Relaxed structures: Pm-3m NbIr3(100) on F-43m InP(100)

5 cells of NbIr3(100) on 4 of InP(100), with [02-1] along [01-1]; the film is strained by −4.2% and −4.2% in the plane and +3.1% along its normal. The learned potential PET-MAD placed the film on the substrate, for up to three pairs of terminations. DFT then relaxed up to 6 Å on each side of the interface, with the rest of the substrate held and the rest of the film rigid, and the same atoms of each slab alone.

The interface (32 In, 45 Ir, 15 Nb and 32 P atoms), relaxed in r2SCAN+rVV10:
124
Lattice="0 8.3241 0 -8.3241 0 0 0 0 48" pbc="T T F"
In -0.001 0.005 7.374
In -4.163 4.167 7.374
P -4.161 1.784 7.58
P 0.001 2.387 7.582
P -8.323 5.946 7.58
P -4.161 6.549 7.582
In -6.242 2.08 9.135
In -2.084 2.08 9.136
In -6.247 6.242 9.136
In -2.08 6.242 9.135
P -6.236 4.16 10.623
P -2.088 4.161 10.623
P -6.25 8.323 10.623
P -2.074 8.322 10.623
In -4.162 0 12.086
In 0 0 12.086
In -4.162 4.162 12.086
In 0 4.162 12.086
P -4.162 2.081 13.558
P 0 2.081 13.558
P -4.162 6.243 13.558
P 0 6.243 13.558
In -6.243 2.081 15.029
In -2.081 2.081 15.029
In -6.243 6.243 15.029
In -2.081 6.243 15.029
P -6.243 0 16.501
P -2.081 0 16.501
P -6.243 4.162 16.501
P -2.081 4.162 16.501
In -4.162 0 17.972
In 0 0 17.972
In -4.162 4.162 17.972
In 0 4.162 17.972
P -4.162 2.081 19.444
P 0 2.081 19.444
P -4.162 6.243 19.444
P 0 6.243 19.444
In -6.243 2.081 20.916
In -2.081 2.081 20.916
In -6.243 6.243 20.916
In -2.081 6.243 20.916
P -6.243 0 22.387
P -2.081 0 22.387
P -6.243 4.162 22.387
P -2.081 4.162 22.387
In -4.162 0 23.858
In 0 0 23.858
In -4.162 4.162 23.858
In 0 4.162 23.858
P -8.14 2.034 25.293
P -0.234 6.253 25.33
P -4.04 2.112 25.354
P -4.295 6.223 25.376
In -1.905 2.092 26.736
In -6.493 6.647 26.745
In -6.1 1.838 26.853
In -2.284 6.393 27.027
In -0.674 3.874 28.44
P -2.009 0.272 28.559
In -4.912 8.14 28.628
P -7.903 6.499 29.126
P -6.38 3.007 29.181
P -3.208 4.846 29.166
Ir -0.63 8.122 30.396
Ir -3.119 0.612 30.613
Ir -8.109 2.272 30.639
Ir -4.769 3.928 30.6
Ir -7.265 4.77 30.585
Ir -1.447 5.599 30.616
Ir -5.607 1.425 30.692
Ir -2.261 3.095 30.656
Ir -3.967 6.449 30.655
Ir -6.439 7.288 30.719
Nb -2.269 7.289 32.519
Nb -7.275 0.617 32.572
Ir -1.449 1.437 32.62
Nb -3.946 2.279 32.567
Nb -0.611 3.941 32.552
Ir -3.1 4.778 32.634
Nb -5.605 5.605 32.561
Ir -8.112 6.445 32.64
Ir -6.446 3.113 32.662
Ir -4.756 8.106 32.685
Ir -8.108 2.273 34.637
Ir -2.273 3.111 34.634
Ir -4.772 3.931 34.647
Ir -7.272 4.776 34.647
Ir -1.443 5.612 34.645
Ir -3.928 6.433 34.639
Ir -3.106 0.613 34.66
Ir -5.606 1.442 34.653
Ir -6.432 7.268 34.65
Ir -0.609 8.101 34.653
Nb -7.268 0.611 36.627
Nb -3.938 2.275 36.627
Nb -0.609 3.94 36.627
Nb -5.603 5.605 36.627
Nb -2.273 7.27 36.627
Ir -1.441 1.442 36.659
Ir -6.436 3.107 36.659
Ir -3.106 4.772 36.659
Ir -8.101 6.437 36.659
Ir -4.771 8.102 36.659
Ir -3.104 0.608 38.654
Ir -5.602 1.442 38.653
Ir -8.099 2.273 38.654
Ir -2.272 3.107 38.653
Ir -4.769 3.938 38.654
Ir -7.267 4.772 38.653
Ir -1.44 5.602 38.654
Ir -3.937 6.436 38.653
Ir -6.434 7.267 38.654
Ir -0.607 8.101 38.653
Ir -1.439 1.442 40.598
Ir -6.433 3.107 40.598
Ir -3.104 4.772 40.598
Ir -8.098 6.437 40.598
Ir -4.769 8.101 40.598
Nb -7.266 0.609 40.693
Nb -3.936 2.274 40.693
Nb -0.606 3.939 40.693
Nb -5.601 5.604 40.693
Nb -2.271 7.269 40.693

The strained slab of Pm-3m NbIr3(100) alone (45 Ir and 15 Nb atoms), relaxed in r2SCAN+rVV10:
60
Lattice="0 8.3241 0 -8.3241 0 0 0 0 23.04" pbc="T T F"
Ir -3.082 0.578 6.508
Ir -5.58 1.41 6.508
Ir -8.076 2.242 6.508
Ir -2.25 3.075 6.508
Ir -4.746 3.907 6.508
Ir -7.245 4.74 6.508
Ir -1.417 5.572 6.508
Ir -3.915 6.405 6.508
Ir -6.411 7.237 6.508
Ir -0.585 8.07 6.508
Nb -7.244 0.578 8.35
Nb -3.915 2.242 8.35
Nb -0.585 3.907 8.35
Nb -5.579 5.572 8.35
Nb -2.25 7.237 8.35
Ir -1.417 1.41 8.481
Ir -6.412 3.075 8.481
Ir -3.082 4.74 8.481
Ir -8.077 6.405 8.481
Ir -4.747 8.069 8.481
Ir -3.082 0.578 10.454
Ir -5.579 1.41 10.454
Ir -8.077 2.243 10.454
Ir -2.25 3.075 10.454
Ir -4.747 3.907 10.454
Ir -7.244 4.74 10.454
Ir -1.417 5.572 10.454
Ir -3.915 6.405 10.454
Ir -6.412 7.237 10.454
Ir -0.585 8.069 10.454
Nb -7.244 0.578 12.439
Nb -3.914 2.243 12.439
Nb -0.585 3.908 12.439
Nb -5.579 5.573 12.439
Nb -2.25 7.237 12.439
Ir -1.418 1.41 12.471
Ir -6.412 3.075 12.471
Ir -3.083 4.74 12.471
Ir -8.077 6.404 12.471
Ir -4.747 8.069 12.471
Ir -3.081 0.576 14.466
Ir -5.578 1.41 14.466
Ir -8.075 2.24 14.466
Ir -2.249 3.074 14.466
Ir -4.746 3.905 14.466
Ir -7.243 4.739 14.466
Ir -1.416 5.57 14.466
Ir -3.913 6.404 14.466
Ir -6.411 7.235 14.466
Ir -0.584 8.069 14.466
Ir -1.415 1.41 16.41
Ir -6.41 3.075 16.41
Ir -3.08 4.739 16.41
Ir -8.075 6.404 16.41
Ir -4.745 8.069 16.41
Nb -7.242 0.577 16.505
Nb -3.912 2.242 16.505
Nb -0.583 3.907 16.505
Nb -5.577 5.572 16.505
Nb -2.248 7.236 16.505

The interface (32 In, 45 Ir, 15 Nb and 32 P atoms), relaxed in r2SCAN+rVV10:
124
Lattice="0 8.3241 0 -8.3241 0 0 0 0 48" pbc="T T F"
P -4.158 2.026 6.622
P -8.32 6.188 6.622
In -5.768 2.087 8.444
In -1.606 6.25 8.444
In -2.56 2.091 8.454
In -6.722 6.253 8.454
P -6.248 0.008 9.855
P -2.081 0.005 9.852
P -6.243 4.167 9.852
P -2.086 4.17 9.855
In -0.002 4.137 11.347
In -4.164 8.3 11.347
In -0.003 0.025 11.351
In -4.165 4.187 11.351
P -4.162 2.081 12.815
P 0 2.081 12.815
P -4.162 6.243 12.815
P 0 6.243 12.815
In -6.243 2.081 14.287
In -2.081 2.081 14.287
In -6.243 6.243 14.287
In -2.081 6.243 14.287
P -6.243 0 15.758
P -2.081 0 15.758
P -6.243 4.162 15.758
P -2.081 4.162 15.758
In -4.162 0 17.23
In 0 0 17.23
In -4.162 4.162 17.23
In 0 4.162 17.23
P -4.162 2.081 18.701
P 0 2.081 18.701
P -4.162 6.243 18.701
P 0 6.243 18.701
In -6.243 2.081 20.173
In -2.081 2.081 20.173
In -6.243 6.243 20.173
In -2.081 6.243 20.173
P -6.243 0 21.644
P -2.081 0 21.644
P -6.243 4.162 21.644
P -2.081 4.162 21.644
In -4.162 0 23.116
In 0 0 23.116
In -4.162 4.162 23.116
In 0 4.162 23.116
P -4.162 2.081 24.587
P 0 2.081 24.587
P -4.162 6.243 24.587
P 0 6.243 24.587
In -6.283 2.066 26.075
In -2.042 2.092 26.072
In -2.13 6.23 26.071
In -6.194 6.259 26.073
P -6.367 4.168 27.539
P -1.952 8.316 27.54
P -6.071 0.008 27.564
P -2.232 4.155 27.555
In -0.147 4.687 28.994
In -8.164 7.805 28.986
In -3.923 0.538 29.086
In -4.371 3.628 29.054
P -0.043 2.088 30.009
P -4.212 6.247 30.077
Ir -1.726 1.254 31.447
Ir -4.207 2.093 31.374
Ir -6.689 2.931 31.45
Ir -5.895 5.409 31.425
Ir -0.046 6.251 31.358
Ir -2.524 7.097 31.419
Ir -7.533 0.419 31.475
Ir -0.88 3.766 31.477
Ir -3.357 4.583 31.462
Ir -5.059 7.923 31.462
Ir -3.392 0.412 33.416
Nb -5.869 1.301 33.373
Nb -2.547 2.883 33.374
Ir -5.022 3.772 33.417
Nb -7.57 4.586 33.375
Ir -1.716 5.437 33.42
Nb -4.209 6.255 33.378
Ir -6.701 7.072 33.422
Nb -0.846 7.921 33.369
Ir -0.046 2.092 33.456
Ir -7.532 0.425 35.43
Ir -1.708 1.254 35.421
Ir -4.208 2.092 35.435
Ir -6.708 2.93 35.421
Ir -0.884 3.759 35.43
Ir -3.371 4.596 35.441
Ir -5.866 5.417 35.437
Ir -0.046 6.254 35.429
Ir -2.55 7.09 35.437
Ir -5.045 7.912 35.441
Ir -3.376 0.427 37.449
Nb -5.873 1.26 37.416
Ir -0.046 2.092 37.449
Nb -2.543 2.925 37.416
Ir -5.041 3.757 37.449
Nb -7.537 4.59 37.416
Ir -1.711 5.421 37.449
Nb -4.208 6.254 37.416
Ir -6.706 7.086 37.449
Nb -0.878 7.919 37.416
Ir -7.536 0.427 39.443
Ir -1.709 1.257 39.443
Ir -4.207 2.091 39.443
Ir -6.704 2.922 39.443
Ir -0.877 3.756 39.443
Ir -3.374 4.587 39.443
Ir -5.872 5.421 39.443
Ir -0.045 6.252 39.443
Ir -2.542 7.086 39.443
Ir -5.039 7.917 39.443
Ir -3.374 0.427 41.387
Ir -0.044 2.092 41.387
Ir -5.038 3.756 41.387
Ir -1.709 5.421 41.387
Ir -6.703 7.086 41.387
Nb -5.87 1.259 41.482
Nb -2.541 2.924 41.482
Nb -7.535 4.588 41.482
Nb -4.206 6.253 41.482
Nb -0.876 7.918 41.482

The interface (32 In, 45 Ir, 15 Nb and 32 P atoms), relaxed in r2SCAN+rVV10:
124
Lattice="0 8.3241 0 -8.3241 0 0 0 0 48" pbc="T T F"
P -4.158 2.026 6.579
P -8.32 6.188 6.579
In -5.768 2.087 8.402
In -2.56 2.091 8.412
In -1.606 6.25 8.402
In -6.722 6.253 8.412
P -6.248 0.008 9.813
P -2.081 0.005 9.81
P -6.243 4.167 9.81
P -2.086 4.17 9.813
In -0.003 0.025 11.308
In -0.002 4.137 11.304
In -4.165 4.187 11.308
In -4.164 8.3 11.304
P -4.162 2.081 12.773
P 0 2.081 12.773
P -4.162 6.243 12.773
P 0 6.243 12.773
In -6.243 2.081 14.244
In -2.081 2.081 14.244
In -6.243 6.243 14.244
In -2.081 6.243 14.244
P -6.243 0 15.716
P -2.081 0 15.716
P -6.243 4.162 15.716
P -2.081 4.162 15.716
In -4.162 0 17.187
In 0 0 17.187
In -4.162 4.162 17.187
In 0 4.162 17.187
P -4.162 2.081 18.659
P 0 2.081 18.659
P -4.162 6.243 18.659
P 0 6.243 18.659
In -6.243 2.081 20.13
In -2.081 2.081 20.13
In -6.243 6.243 20.13
In -2.081 6.243 20.13
P -6.243 0 21.602
P -2.081 0 21.602
P -6.243 4.162 21.602
P -2.081 4.162 21.602
In -4.162 0 23.073
In 0 0 23.073
In -4.162 4.162 23.073
In 0 4.162 23.073
P -4.162 2.081 24.545
P 0 2.081 24.545
P -4.162 6.243 24.545
P 0 6.243 24.545
In -6.292 2.075 26.034
In -2.033 2.089 26.035
In -6.206 6.235 26.012
In -2.119 6.25 26.012
P -6.045 4.163 27.492
P -1.901 4.201 27.487
P -6.415 8.288 27.483
P -2.281 8.323 27.49
In -0.249 7.875 28.938
In -4.405 0.571 28.969
In -3.915 3.604 28.967
In -8.067 4.602 28.958
P -4.208 6.251 29.907
P -0.044 2.078 29.951
Ir -0.039 6.254 31.299
Nb -4.203 2.092 31.435
Nb -5.941 5.367 31.477
Nb -2.463 7.142 31.472
Nb -7.457 0.376 31.57
Ir -1.667 1.291 31.606
Ir -6.74 2.891 31.602
Nb -0.949 3.806 31.564
Ir -3.412 4.62 31.567
Ir -4.993 7.888 31.57
Ir -3.357 0.421 33.521
Ir -5.86 1.254 33.52
Ir -2.547 2.931 33.519
Ir -5.049 3.763 33.52
Ir -7.568 4.59 33.513
Ir -1.718 5.456 33.503
Ir -4.202 6.253 33.534
Ir -6.686 7.05 33.508
Ir -0.839 7.916 33.512
Ir -0.042 2.092 33.573
Ir -1.707 1.253 35.547
Ir -6.699 2.93 35.547
Ir -3.368 4.588 35.542
Ir -0.041 6.254 35.529
Ir -5.037 7.92 35.543
Nb -7.53 0.427 35.559
Nb -4.203 2.092 35.565
Nb -0.876 3.757 35.559
Nb -5.861 5.42 35.563
Nb -2.545 7.088 35.564
Ir -3.37 0.426 37.557
Ir -5.868 1.26 37.555
Ir -0.041 2.091 37.557
Ir -2.538 2.925 37.555
Ir -5.035 3.756 37.557
Ir -7.533 4.589 37.555
Ir -1.705 5.421 37.557
Ir -4.203 6.254 37.555
Ir -6.7 7.086 37.557
Ir -0.873 7.919 37.555
Nb -7.533 0.426 39.606
Ir -1.706 1.259 39.562
Nb -4.204 2.09 39.606
Ir -6.7 2.923 39.562
Nb -0.874 3.755 39.606
Ir -3.371 4.588 39.562
Nb -5.869 5.42 39.606
Ir -0.041 6.253 39.562
Nb -2.539 7.085 39.606
Ir -5.035 7.918 39.562
Ir -3.368 0.425 41.494
Ir -5.867 1.258 41.493
Ir -0.038 2.09 41.494
Ir -2.538 2.923 41.493
Ir -5.033 3.755 41.494
Ir -7.532 4.588 41.493
Ir -1.703 5.42 41.494
Ir -4.203 6.252 41.493
Ir -6.698 7.085 41.494
Ir -0.873 7.917 41.493

The strained slab of Pm-3m NbIr3(100) alone (45 Ir and 15 Nb atoms), relaxed in r2SCAN+rVV10:
60
Lattice="0 8.3241 0 -8.3241 0 0 0 0 23.04" pbc="T T F"
Nb -7.536 0.428 6.45
Nb -4.206 2.093 6.45
Nb -0.877 3.758 6.45
Nb -5.871 5.423 6.45
Nb -2.541 7.087 6.45
Ir -1.709 1.26 6.609
Ir -6.704 2.925 6.609
Ir -3.374 4.59 6.609
Ir -0.044 6.255 6.609
Ir -5.039 7.92 6.609
Ir -3.374 0.428 8.555
Ir -5.871 1.261 8.555
Ir -0.044 2.093 8.555
Ir -2.542 2.925 8.555
Ir -5.039 3.758 8.555
Ir -7.536 4.59 8.555
Ir -1.709 5.423 8.555
Ir -4.207 6.255 8.555
Ir -6.704 7.087 8.555
Ir -0.877 7.92 8.555
Nb -7.536 0.428 10.554
Ir -1.709 1.261 10.562
Nb -4.207 2.093 10.554
Ir -6.704 2.925 10.562
Nb -0.877 3.758 10.554
Ir -3.374 4.59 10.562
Nb -5.871 5.423 10.554
Ir -0.044 6.255 10.562
Nb -2.542 7.087 10.554
Ir -5.039 7.92 10.562
Ir -3.374 0.428 12.567
Ir -5.872 1.261 12.566
Ir -0.044 2.093 12.567
Ir -2.542 2.926 12.566
Ir -5.039 3.757 12.567
Ir -7.536 4.591 12.566
Ir -1.709 5.422 12.567
Ir -4.207 6.255 12.566
Ir -6.703 7.087 12.567
Ir -0.877 7.92 12.566
Nb -7.537 0.427 14.617
Ir -1.709 1.26 14.573
Nb -4.207 2.092 14.617
Ir -6.704 2.925 14.573
Nb -0.877 3.756 14.617
Ir -3.374 4.59 14.573
Nb -5.872 5.421 14.617
Ir -0.045 6.254 14.573
Nb -2.542 7.086 14.617
Ir -5.039 7.919 14.573
Ir -3.372 0.427 16.504
Ir -5.871 1.259 16.504
Ir -0.042 2.092 16.504
Ir -2.541 2.924 16.504
Ir -5.036 3.756 16.504
Ir -7.536 4.589 16.504
Ir -1.707 5.421 16.504
Ir -4.206 6.254 16.504
Ir -6.701 7.086 16.504
Ir -0.876 7.919 16.504
